Relaxed structures from a DFT study of pyridine adsorbed on bare NiSi(010), in the setting Pnma, whose b is the shortest axis

They can include metastable forms and reference structures, such as a clean host or a free molecule. Learned potentials proposed many of the starting structures, and made any amorphous part.

A slab (C5H5NNi40Si40), relaxed in r2SCAN+rVV10 with the first 32 atoms held:
91
Lattice="10.1792 0 0 0 11.0949 0 0 0 28" pbc="T T F"
Si 4.181 0.468 5
Si 9.271 0.468 5
Si 1.636 2.305 5
Si 6.726 2.305 5
Ni 5.048 3.819 5
Ni 10.138 3.819 5
Ni 2.503 4.502 5
Ni 7.593 4.502 5
Si 4.181 6.016 5
Si 9.271 6.016 5
Si 1.636 7.853 5
Si 6.726 7.853 5
Ni 5.048 9.367 5
Ni 10.138 9.367 5
Ni 2.503 10.049 5
Ni 7.593 10.049 5
Ni 2.586 1.046 6.674
Ni 7.676 1.046 6.674
Ni 0.041 1.728 6.674
Ni 5.131 1.728 6.674
Si 3.453 3.242 6.674
Si 8.543 3.242 6.674
Si 0.908 5.079 6.674
Si 5.998 5.079 6.674
Ni 2.586 6.593 6.674
Ni 7.676 6.593 6.674
Ni 0.041 7.276 6.674
Ni 5.131 7.276 6.674
Si 3.453 8.79 6.674
Si 8.543 8.79 6.674
Si 0.908 10.627 6.674
Si 5.998 10.627 6.674
Si 4.156 5.841 8.201
Si 9.277 5.838 8.18
Si 1.651 8.026 8.195
Si 6.707 8.023 8.182
Ni 7.559 4.407 8.345
Si 9.264 0.547 8.384
Si 1.64 2.195 8.423
Si 6.71 2.224 8.4
Ni 5.021 3.713 8.388
Ni 10.134 3.724 8.35
Ni 2.464 4.373 8.433
Ni 5.005 9.466 8.351
Ni 10.109 9.473 8.373
Ni 7.567 10.144 8.366
Ni 2.487 10.158 8.386
Si 4.18 0.588 8.455
Ni 7.669 6.61 9.58
Ni 5.114 7.244 9.635
Ni 0.043 7.267 9.589
Ni 2.562 6.605 9.654
Si 5.976 5.143 9.899
Si 3.421 8.706 9.91
Si 8.499 8.687 9.881
Si 0.811 5.152 9.977
Ni 7.659 1.084 10.138
Ni 0.01 1.691 10.138
Si 8.638 3.373 10.144
Si 3.524 3.25 10.225
Si 0.889 10.588 10.2
Si 6.041 10.555 10.163
Ni 2.549 1.078 10.269
Ni 5.152 1.648 10.32
Ni 2.483 4.858 11.454
Ni 7.561 4.981 11.472
Si 9.311 6.518 11.543
Ni 5.019 8.947 11.491
Ni 10.055 8.951 11.491
Si 9.067 0.031 11.622
Ni 5.117 4.056 11.602
Si 4.303 6.272 11.561
Si 6.74 7.356 11.579
Si 1.724 7.517 11.577
Ni 7.471 9.571 11.599
Ni 2.428 9.723 11.575
Si 4.153 0.018 11.67
Si 1.514 2.73 11.654
Si 6.961 2.633 11.759
Ni 10.014 4.286 11.826
N 9.228 1.105 13.091
C 8.261 2.222 13.283
H 0.895 0.275 13.437
C 0.32 1.199 13.496
C 8.955 3.515 13.572
C 0.993 2.412 13.711
C 0.141 3.619 13.799
H 8.311 4.323 13.907
H 7.63 1.945 14.139
H 1.928 2.39 14.262
H 0.553 4.508 14.261

A slab (C5H5NNi40Si40), relaxed in r2SCAN+rVV10 with the first 32 atoms held:
91
Lattice="10.1792 0 0 0 11.0949 0 0 0 28" pbc="T T F"
Si 4.181 0.468 5
Si 9.271 0.468 5
Si 1.636 2.305 5
Si 6.726 2.305 5
Ni 5.048 3.819 5
Ni 10.138 3.819 5
Ni 2.503 4.502 5
Ni 7.593 4.502 5
Si 4.181 6.016 5
Si 9.271 6.016 5
Si 1.636 7.853 5
Si 6.726 7.853 5
Ni 5.048 9.367 5
Ni 10.138 9.367 5
Ni 2.503 10.049 5
Ni 7.593 10.049 5
Ni 2.586 1.046 6.674
Ni 7.676 1.046 6.674
Ni 0.041 1.728 6.674
Ni 5.131 1.728 6.674
Si 3.453 3.242 6.674
Si 8.543 3.242 6.674
Si 0.908 5.079 6.674
Si 5.998 5.079 6.674
Ni 2.586 6.593 6.674
Ni 7.676 6.593 6.674
Ni 0.041 7.276 6.674
Ni 5.131 7.276 6.674
Si 3.453 8.79 6.674
Si 8.543 8.79 6.674
Si 0.908 10.627 6.674
Si 5.998 10.627 6.674
Si 4.155 5.838 8.178
Si 9.295 5.851 8.196
Si 1.611 8.024 8.207
Si 6.729 8.041 8.176
Ni 7.583 10.153 8.348
Si 4.166 0.562 8.422
Si 9.277 0.572 8.422
Si 6.71 2.229 8.382
Ni 5.019 3.72 8.376
Ni 10.138 3.717 8.361
Ni 2.462 4.389 8.359
Ni 7.571 4.407 8.352
Ni 5.008 9.469 8.356
Ni 10.094 9.491 8.421
Ni 2.473 10.157 8.404
Si 1.642 2.174 8.456
Ni 2.567 6.61 9.641
Ni 7.682 6.61 9.569
Ni 5.12 7.252 9.564
Ni 0.018 7.269 9.673
Si 0.876 5.152 9.923
Si 5.973 5.18 9.87
Si 3.412 8.704 9.898
Si 8.452 8.729 9.967
Ni 7.644 1.094 10.136
Si 8.603 3.32 10.14
Ni 5.116 1.666 10.201
Si 3.485 3.281 10.166
Si 6.087 10.512 10.157
Si 0.906 10.626 10.241
Ni 2.59 1.095 10.349
Ni 0.016 1.7 10.251
Ni 5.004 8.863 11.45
Ni 5.008 4.178 11.549
Ni 2.493 4.899 11.496
Ni 7.553 4.93 11.464
Si 4.25 6.414 11.544
Si 6.783 7.351 11.523
Ni 10.068 9.053 11.491
Si 6.733 2.709 11.57
Ni 10.079 4.147 11.606
Si 9.383 6.356 11.605
Si 1.686 7.543 11.562
Ni 2.481 9.743 11.594
Si 4.285 0.019 11.748
Si 1.608 2.736 11.696
Si 9.054 0.171 11.75
Ni 7.463 9.586 11.8
N 5.432 0.312 13.226
C 8.345 0.697 13.519
C 5.954 1.526 13.5
C 7.332 1.805 13.54
C 6.303 10.302 13.467
H 5.24 2.333 13.645
C 7.662 10.457 13.709
H 5.777 9.423 13.825
H 7.624 2.746 13.997
H 9.126 0.873 14.26
H 8.186 9.685 14.261

A slab (C5H5NNi40Si40), relaxed in r2SCAN+rVV10 with the first 32 atoms held:
91
Lattice="10.1792 0 0 0 11.0949 0 0 0 28" pbc="T T F"
Si 4.181 0.468 5
Si 9.271 0.468 5
Si 1.636 2.305 5
Si 6.726 2.305 5
Ni 5.048 3.819 5
Ni 10.138 3.819 5
Ni 2.503 4.502 5
Ni 7.593 4.502 5
Si 4.181 6.016 5
Si 9.271 6.016 5
Si 1.636 7.853 5
Si 6.726 7.853 5
Ni 5.048 9.367 5
Ni 10.138 9.367 5
Ni 2.503 10.049 5
Ni 7.593 10.049 5
Ni 2.586 1.046 6.674
Ni 7.676 1.046 6.674
Ni 0.041 1.728 6.674
Ni 5.131 1.728 6.674
Si 3.453 3.242 6.674
Si 8.543 3.242 6.674
Si 0.908 5.079 6.674
Si 5.998 5.079 6.674
Ni 2.586 6.593 6.674
Ni 7.676 6.593 6.674
Ni 0.041 7.276 6.674
Ni 5.131 7.276 6.674
Si 3.453 8.79 6.674
Si 8.543 8.79 6.674
Si 0.908 10.627 6.674
Si 5.998 10.627 6.674
Si 4.178 5.851 8.191
Si 9.303 5.902 8.225
Si 1.601 7.992 8.214
Si 6.755 8.016 8.227
Ni 10.129 3.754 8.34
Ni 2.47 4.388 8.35
Ni 7.559 4.47 8.271
Si 4.159 0.545 8.435
Si 9.275 0.544 8.412
Si 1.622 2.2 8.419
Si 6.707 2.243 8.379
Ni 5.026 3.728 8.385
Ni 10.083 9.44 8.352
Ni 5.039 9.464 8.395
Ni 2.454 10.128 8.422
Ni 7.589 10.134 8.382
Ni 2.566 6.558 9.621
Ni 5.144 7.241 9.645
Ni 7.704 6.616 9.652
Ni 0.051 7.241 9.765
Si 6.016 5.142 9.914
Si 3.417 8.66 9.885
Si 8.51 3.415 10.024
Si 0.865 5.064 9.977
Ni 7.692 1.155 10.098
Si 3.48 3.25 10.133
Si 8.584 8.761 10.056
Ni 5.124 1.643 10.247
Ni 10.175 1.748 10.152
Si 0.673 10.572 10.247
Ni 2.486 1.056 10.267
Si 6.2 10.509 10.258
Ni 2.495 4.837 11.505
Ni 4.988 8.938 11.483
Ni 2.351 9.727 11.46
Si 4.12 11.068 11.498
Ni 5.009 4.101 11.563
Ni 7.56 4.931 11.565
Si 9.434 6.235 11.642
Si 4.278 6.314 11.585
Si 1.849 7.42 11.595
Si 6.725 7.357 11.567
Si 6.729 2.666 11.719
Ni 10.024 3.923 11.683
Si 1.692 2.674 11.752
Ni 7.55 9.509 11.843
Ni 10.118 8.635 11.9
Si 8.903 1.916 12.106
N 9.079 0.449 13.236
H 0.955 0.518 13.342
C 7.897 10.803 13.436
C 0.085 10.974 13.454
H 7.007 0.312 13.572
C 7.967 9.463 13.842
C 0.232 9.606 13.765
C 9.246 8.803 13.876
H 1.192 9.258 14.121
H 9.309 7.823 14.329
H 7.107 8.998 14.308

A slab (C5H5NNi40Si40), relaxed in rev-vdW-DF2 with the first 32 atoms held:
91
Lattice="10.2708 0 0 0 11.1947 0 0 0 28.252" pbc="T T F"
Si 4.219 0.472 5.045
Si 9.354 0.472 5.045
Si 1.651 2.326 5.045
Si 6.787 2.326 5.045
Ni 5.093 3.853 5.045
Ni 10.229 3.853 5.045
Ni 2.526 4.543 5.045
Ni 7.661 4.543 5.045
Si 4.219 6.07 5.045
Si 9.354 6.07 5.045
Si 1.651 7.924 5.045
Si 6.787 7.924 5.045
Ni 5.093 9.451 5.045
Ni 10.229 9.451 5.045
Ni 2.526 10.139 5.045
Ni 7.661 10.139 5.045
Ni 2.609 1.055 6.734
Ni 7.745 1.055 6.734
Ni 0.041 1.744 6.734
Ni 5.177 1.744 6.734
Si 3.484 3.271 6.734
Si 8.62 3.271 6.734
Si 0.916 5.125 6.734
Si 6.052 5.125 6.734
Ni 2.609 6.652 6.734
Ni 7.745 6.652 6.734
Ni 0.041 7.341 6.734
Ni 5.177 7.341 6.734
Si 3.484 8.869 6.734
Si 8.62 8.869 6.734
Si 0.916 10.723 6.734
Si 6.052 10.723 6.734
Si 4.179 5.921 8.292
Si 9.351 5.911 8.266
Si 1.662 8.072 8.288
Si 6.753 8.072 8.269
Ni 5.065 3.76 8.447
Ni 10.223 3.77 8.421
Ni 7.63 4.451 8.415
Ni 5.051 9.544 8.422
Ni 10.203 9.552 8.44
Ni 2.508 10.235 8.45
Ni 7.633 10.225 8.432
Si 9.335 0.547 8.451
Si 4.203 0.585 8.52
Si 1.639 2.221 8.49
Si 6.758 2.249 8.466
Ni 2.486 4.421 8.503
Ni 7.734 6.672 9.699
Ni 0.043 7.332 9.707
Ni 2.587 6.67 9.806
Ni 5.157 7.303 9.769
Si 6.04 5.172 9.982
Si 3.464 8.801 10.003
Si 8.582 8.771 9.959
Si 0.832 5.191 10.068
Ni 7.729 1.095 10.208
Ni 0.005 1.704 10.216
Si 8.718 3.406 10.226
Si 6.099 10.656 10.233
Ni 2.574 1.084 10.335
Si 3.568 3.269 10.283
Si 0.901 10.68 10.271
Ni 5.205 1.662 10.383
Ni 2.511 4.83 11.552
Ni 7.629 5.01 11.582
Ni 5.069 9.092 11.594
Ni 10.136 9.058 11.597
Si 9.136 0.042 11.705
Si 1.525 2.715 11.742
Ni 5.178 4.046 11.693
Si 4.343 6.249 11.68
Si 9.405 6.54 11.666
Si 6.78 7.448 11.708
Si 1.743 7.66 11.709
Ni 7.537 9.666 11.691
Ni 2.461 9.857 11.67
Si 4.195 0.069 11.782
Si 7.034 2.637 11.854
Ni 10.11 4.296 11.926
N 9.305 1.109 13.185
C 8.342 2.227 13.383
H 0.884 0.257 13.544
C 0.31 1.192 13.603
C 9.038 3.522 13.673
C 0.983 2.405 13.834
C 0.14 3.619 13.91
H 8.39 4.335 14.016
H 7.696 1.949 14.239
H 1.93 2.382 14.379
H 0.554 4.509 14.386

A slab (C5H5NNi40Si40), relaxed in vdW-DF2 with the first 32 atoms held:
91
Lattice="10.5823 0 0 0 11.5342 0 0 0 29.1088" pbc="T T F"
Si 4.347 0.486 5.198
Si 9.638 0.486 5.198
Si 1.701 2.396 5.198
Si 6.992 2.396 5.198
Ni 5.248 3.97 5.198
Ni 10.54 3.97 5.198
Ni 2.602 4.68 5.198
Ni 7.894 4.68 5.198
Si 4.347 6.254 5.198
Si 9.638 6.254 5.198
Si 1.701 8.164 5.198
Si 6.992 8.164 5.198
Ni 5.248 9.738 5.198
Ni 10.54 9.738 5.198
Ni 2.602 10.447 5.198
Ni 7.894 10.447 5.198
Ni 2.688 1.087 6.938
Ni 7.98 1.087 6.938
Ni 0.043 1.796 6.938
Ni 5.334 1.796 6.938
Si 3.59 3.37 6.938
Si 8.881 3.37 6.938
Si 0.944 5.28 6.938
Si 6.236 5.28 6.938
Ni 2.688 6.854 6.938
Ni 7.98 6.854 6.938
Ni 0.043 7.564 6.938
Ni 5.334 7.564 6.938
Si 3.59 9.138 6.938
Si 8.881 9.138 6.938
Si 0.944 11.048 6.938
Si 6.236 11.048 6.938
Si 4.295 6.22 8.621
Si 9.609 6.214 8.633
Si 1.675 8.204 8.637
Si 6.954 8.208 8.617
Ni 5.239 9.781 8.645
Ni 2.611 10.442 8.643
Si 4.328 0.496 8.676
Si 9.612 0.481 8.663
Si 1.657 2.405 8.655
Si 6.954 2.397 8.659
Ni 5.248 3.98 8.664
Ni 10.547 3.992 8.67
Ni 2.602 4.639 8.658
Ni 7.898 4.624 8.693
Ni 10.548 9.787 8.699
Ni 7.896 10.436 8.661
Si 6.212 5.358 10.34
Ni 7.942 6.89 10.298
Ni 0.025 7.529 10.346
Ni 5.279 7.534 10.293
Si 8.879 9.036 10.327
Ni 2.672 1.144 10.388
Ni 7.946 1.114 10.399
Ni 0.016 1.725 10.448
Si 3.635 3.325 10.405
Si 8.902 3.286 10.427
Si 0.984 5.352 10.372
Ni 2.663 6.931 10.368
Si 3.591 9.116 10.37
Si 0.995 11.103 10.415
Si 6.221 11.091 10.389
Ni 5.318 1.729 10.502
Ni 7.857 4.726 11.81
Ni 7.788 10.268 11.835
Ni 5.249 4.035 11.909
Ni 10.528 4.044 11.883
Ni 2.626 4.707 11.888
Ni 5.213 9.728 11.906
Ni 10.47 9.768 11.853
Ni 2.572 10.402 11.948
Si 1.703 2.589 12.023
Si 9.617 6.171 12.029
Si 4.309 0.345 12.137
Si 9.429 0.308 12.101
Si 7.026 2.556 12.12
Si 4.386 6.191 12.071
Si 6.904 8.139 12.086
Si 1.649 8.281 12.067
N 9.084 1.152 13.676
H 6.993 0.85 13.946
C 7.696 1.691 13.851
H 0.442 0.988 14.42
C 10.068 1.468 14.59
C 7.561 2.64 14.991
H 6.583 3.086 15.132
C 9.882 2.333 15.633
C 8.594 2.955 15.811
H 0.119 2.543 16.305
H 8.451 3.663 16.618
